Relaxed structures from a DFT study of Si3Ge (P-4m2) with Al on 12.5% of the Ge sites (1.5×10²¹ cm⁻³); ordered alloy, periodic array of neutral dopants, at the undoped r2SCAN lattice

They can include metastable forms, forms that only their symmetry keeps from distorting, and reference structures, such as a clean host or a free molecule. Many lattices were held, and may come from another functional.

A doped cell (AlGe7Si24), relaxed in r2SCAN on the undoped crystal's lattice:
{"group": "I-42m", "cell": {"a": 10.99, "c": 10.985}, "sites": [["Al", "2a", 0, 0, 0], ["Ge", "2b", 0, 0, 0.5], ["Ge", "4c", 0, 0.5, 0], ["Ge", "8i", 0.2498, 0.2498, 0.5007], ["Si", "8i", 0.1246, 0.1246, 0.6277], ["Si", "8i", 0.1261, 0.1261, 0.1294], ["Si", "16j", 0.001, 0.2505, 0.2507], ["Si", "16j", 0.1243, 0.3747, 0.8728]]}
